Relaxed point defects in AgAlS2 (I-42d)

Each is one defect in a periodic cell, named by the atoms that it adds and removes. Nearby atoms may have rearranged, and its site needn't be the most stable one. Unless it was free, the lattice is the bulk crystal's, which may come from another functional.

P in place of one S atom (Ag24Al24PS47, charge -1), relaxed in r2SCAN:
96
Lattice="-5.7301 5.7301 -10.3454 -8.5951 -8.5951 -5.1727 -8.5951 8.5951 5.1727" pbc="T T T"
Ag -14.26 -2.824 -15.445
P -12.724 -1.43 -14.221
Ag -14.262 -0.035 -13
S -12.869 -4.069 -11.581
S -18.626 1.702 -11.643
S -12.898 1.731 -11.624
Ag -11.47 -0.013 -10.4
Ag -17.192 0.031 -10.34
Al -20.05 2.886 -10.339
Al -14.324 2.889 -10.345
Al -8.601 2.865 -10.344
Ag -11.45 5.729 -10.334
S -13.151 -1.433 -9.053
S -9.782 1.421 -9.065
S -7.426 4.3 -9.072
S -15.522 7.168 -9.052
S -9.751 7.165 -9.054
S -9.757 -4.298 -9.048
S -15.484 1.445 -9.044
S -18.877 4.273 -9.023
S -13.16 4.32 -9.041
Ag -11.455 -2.871 -7.766
Al -14.314 0.001 -7.764
Al -8.597 0.006 -7.762
Ag -17.182 2.873 -7.757
Ag -11.46 2.87 -7.772
Ag -5.716 2.915 -7.753
Al -8.569 5.737 -7.759
Al -20.103 5.76 -7.777
Al -14.334 5.752 -7.755
Ag -17.256 8.593 -7.764
Ag -11.444 8.6 -7.772
S -10.046 -6.896 -6.495
S -15.749 -1.165 -6.465
S -10.016 -1.18 -6.461
S -12.886 1.177 -6.465
S -7.156 1.183 -6.48
S -15.743 4.567 -6.454
S -10.028 4.565 -6.482
S -18.607 6.876 -6.451
S -12.889 6.921 -6.468
S -15.778 10.282 -6.481
S -7.183 6.904 -6.429
Al -11.441 -5.726 -5.177
Ag -14.323 -2.861 -5.163
Ag -8.589 -2.916 -5.179
Al -17.18 0.004 -5.164
Al -11.453 -0.003 -5.176
Al -5.742 0.001 -5.173
Ag -14.328 2.861 -5.162
Ag -8.585 2.883 -5.185
Al -17.185 5.738 -5.162
Al -11.452 5.74 -5.185
Al -5.723 5.722 -5.184
Ag -14.325 8.62 -5.176
S -10.295 -4.297 -3.857
S -12.639 -1.414 -3.869
S -6.912 -1.437 -3.889
S -16.015 1.431 -3.868
S -10.271 1.435 -3.898
S -4.568 1.42 -3.869
S -12.616 4.302 -3.899
S -6.904 4.3 -3.866
S -16.008 7.18 -3.878
S -10.291 7.174 -3.88
S -12.634 10.039 -3.876
Al -11.463 -2.856 -2.587
Al -5.727 -2.871 -2.593
Ag -8.597 -0.012 -2.588
Ag -2.854 -0.018 -2.596
Al -17.177 2.878 -2.566
Al -11.448 2.867 -2.599
Al -5.731 2.864 -2.581
Ag -14.293 5.748 -2.606
Ag -8.593 5.742 -2.586
Al -11.461 8.611 -2.587
Ag -14.323 0.015 -2.53
S -10.048 -1.674 -1.278
S -4.299 -1.689 -1.293
S -12.877 1.734 -1.314
S -7.163 1.684 -1.289
S -10.018 4.042 -1.301
S -4.302 4.039 -1.287
S -15.726 4.072 -1.343
S -12.889 7.44 -1.292
S -10.016 9.764 -1.291
Ag -11.53 0.018 0.001
Al -14.372 2.84 0.026
Al -8.605 2.855 -0.002
Ag -11.463 5.737 0
Ag -11.439 11.437 0.027
S -13.151 4.333 1.265
S -7.425 4.283 1.282
S -9.752 7.152 1.286
Al -8.589 5.713 2.587
S -7.166 6.876 3.864

P in place of one S atom (Ag24Al24PS47, charge +1), relaxed in r2SCAN:
96
Lattice="-5.7301 5.7301 -10.3454 -8.5951 -8.5951 -5.1727 -8.5951 8.5951 5.1727" pbc="T T T"
Ag -14.282 -2.79 -15.408
P -12.665 -1.442 -14.227
Ag -14.275 -0.083 -13.052
S -12.906 1.619 -11.711
S -12.877 -4.091 -11.58
S -18.646 1.714 -11.628
Al -14.332 2.836 -10.37
Al -8.611 2.838 -10.35
Ag -11.452 0.001 -10.31
Al -20.051 2.872 -10.293
S -9.767 -4.299 -9.052
S -15.501 1.408 -9.074
S -13.148 4.266 -9.08
S -7.429 4.297 -9.083
S -13.147 -1.44 -9.047
S -9.766 1.427 -9.03
S -18.857 4.298 -9.029
S -15.488 7.163 -9.045
S -9.77 7.157 -9.049
Ag -11.45 -2.861 -7.757
Al -14.323 -0.011 -7.755
Ag -17.16 2.857 -7.758
Ag -11.461 2.865 -7.753
Ag -5.739 2.884 -7.751
Al -14.315 5.711 -7.775
Al -8.598 5.724 -7.766
Ag -11.455 8.591 -7.751
Al -8.586 -0.01 -7.744
Al -20.039 5.687 -7.697
Ag -17.174 8.583 -7.744
S -10.008 -6.898 -6.454
S -15.757 -1.178 -6.46
S -10.018 -1.183 -6.453
S -12.893 1.172 -6.468
S -7.148 1.176 -6.465
S -10.01 4.548 -6.47
S -15.751 4.554 -6.469
S -12.882 6.888 -6.481
S -7.146 6.896 -6.468
S -15.749 10.286 -6.458
S -18.617 6.914 -6.444
Ag -8.609 -2.891 -5.164
Al -17.184 0.001 -5.171
Al -11.454 0.004 -5.176
Al -5.727 -0.006 -5.167
Ag -14.315 2.871 -5.177
Ag -8.587 2.859 -5.171
Al -17.182 5.73 -5.167
Al -11.449 5.726 -5.185
Al -5.714 5.704 -5.15
Ag -14.31 8.584 -5.183
Ag -8.606 8.583 -5.201
S -12.635 -1.434 -3.888
S -6.911 -1.441 -3.882
S -16.008 1.435 -3.884
S -10.269 1.426 -3.88
S -12.613 4.293 -3.887
S -6.91 4.293 -3.863
S -16.008 7.172 -3.887
S -10.281 7.165 -3.891
S -12.645 10.026 -3.864
S -10.302 -4.307 -3.839
S -4.561 1.408 -3.841
Al -5.722 -2.88 -2.626
Al -11.474 -2.842 -2.571
Ag -14.314 -0.003 -2.62
Ag -8.578 0.009 -2.573
Al -17.165 2.884 -2.6
Al -11.44 2.862 -2.592
Al -5.73 2.864 -2.567
Ag -8.597 5.732 -2.572
Ag -14.289 5.757 -2.633
Al -11.451 8.594 -2.583
Ag -2.861 0.001 -2.547
S -10.023 -1.686 -1.292
S -4.319 -1.715 -1.293
S -12.88 1.68 -1.316
S -7.161 1.705 -1.266
S -10.025 4.043 -1.278
S -4.285 4.044 -1.288
S -15.738 4.09 -1.34
S -12.882 7.417 -1.286
S -10.013 9.77 -1.301
Al -14.304 2.899 -0.055
Ag -11.454 0.016 0.006
Ag -5.731 -0.001 -0.003
Al -8.591 2.884 0.025
Al -2.877 2.866 0.013
Ag -11.439 5.739 0.004
Ag -5.734 5.726 0.004
Ag -11.438 11.404 0.048
S -13.121 4.288 1.282
S -7.419 4.324 1.331
S -9.767 7.177 1.319
Al -8.597 5.757 2.62
S -7.171 6.975 3.959

P in place of one S atom (Ag24Al24PS47, atomic moments summing to 0.6 μB), relaxed in r2SCAN:
96
Lattice="-5.7301 5.7301 -10.3454 -8.5951 -8.5951 -5.1727 -8.5951 8.5951 5.1727" pbc="T T T"
Ag -14.303 -2.788 -15.393
P -12.656 -1.439 -14.224
Ag -14.303 -0.094 -13.051
S -12.917 1.644 -11.695
S -12.871 -4.085 -11.587
S -18.642 1.705 -11.644
Ag -11.461 -0.007 -10.357
Al -14.327 2.843 -10.368
Al -8.609 2.848 -10.348
Al -20.051 2.875 -10.322
Ag -11.459 5.731 -10.338
S -9.758 -4.302 -9.05
S -13.146 -1.441 -9.052
S -15.492 1.417 -9.063
S -13.155 4.278 -9.071
S -7.435 4.286 -9.062
S -9.758 7.157 -9.052
S -9.776 1.42 -9.05
S -18.853 4.277 -9.035
S -15.497 7.162 -9.048
Ag -11.453 -2.871 -7.76
Al -14.318 -0.009 -7.76
Al -8.593 -0.006 -7.756
Ag -17.165 2.852 -7.752
Ag -11.46 2.864 -7.764
Ag -5.723 2.882 -7.751
Al -14.322 5.719 -7.77
Al -8.59 5.724 -7.756
Ag -11.454 8.589 -7.767
Al -20.041 5.695 -7.726
Ag -17.197 8.583 -7.746
S -10.026 -6.9 -6.477
S -15.752 -1.174 -6.461
S -10.021 -1.183 -6.46
S -12.89 1.17 -6.468
S -7.156 1.173 -6.473
S -15.745 4.554 -6.462
S -10.024 4.552 -6.472
S -12.887 6.896 -6.48
S -15.759 10.287 -6.465
S -18.606 6.891 -6.446
S -7.165 6.891 -6.447
Ag -8.596 -2.896 -5.178
Al -17.181 0 -5.167
Al -11.454 0 -5.176
Al -5.734 -0.004 -5.171
Ag -14.321 2.86 -5.167
Ag -8.586 2.867 -5.177
Al -17.174 5.729 -5.162
Al -11.455 5.729 -5.183
Al -5.718 5.707 -5.165
Ag -14.314 8.594 -5.18
Ag -8.608 8.602 -5.182
S -10.303 -4.299 -3.866
S -12.637 -1.426 -3.88
S -6.91 -1.441 -3.885
S -16.008 1.429 -3.874
S -10.269 1.427 -3.889
S -4.567 1.413 -3.857
S -12.617 4.294 -3.89
S -6.908 4.294 -3.866
S -16.006 7.172 -3.881
S -10.288 7.163 -3.885
S -12.633 10.027 -3.874
Al -11.47 -2.854 -2.583
Al -5.728 -2.881 -2.608
Ag -14.318 0 -2.571
Ag -8.584 0.002 -2.578
Ag -2.869 -0.016 -2.568
Al -17.17 2.876 -2.584
Al -11.438 2.865 -2.599
Al -5.733 2.861 -2.577
Ag -8.594 5.738 -2.583
Ag -14.286 5.757 -2.615
Al -11.453 8.598 -2.585
S -10.031 -1.692 -1.291
S -4.318 -1.709 -1.286
S -12.87 1.704 -1.315
S -7.162 1.697 -1.273
S -10.019 4.043 -1.291
S -4.296 4.037 -1.291
S -15.729 4.075 -1.337
S -12.882 7.431 -1.287
S -10.014 9.763 -1.294
Ag -11.472 0.012 -0.002
Al -14.307 2.891 -0.028
Al -8.596 2.875 0.015
Al -2.864 2.863 -0.003
Ag -11.445 5.743 -0.002
Ag -5.73 5.725 0.006
Ag -11.438 11.416 0.04
S -13.122 4.311 1.282
S -7.424 4.312 1.315
S -9.76 7.168 1.307
Al -8.593 5.747 2.612
S -7.183 6.945 3.938
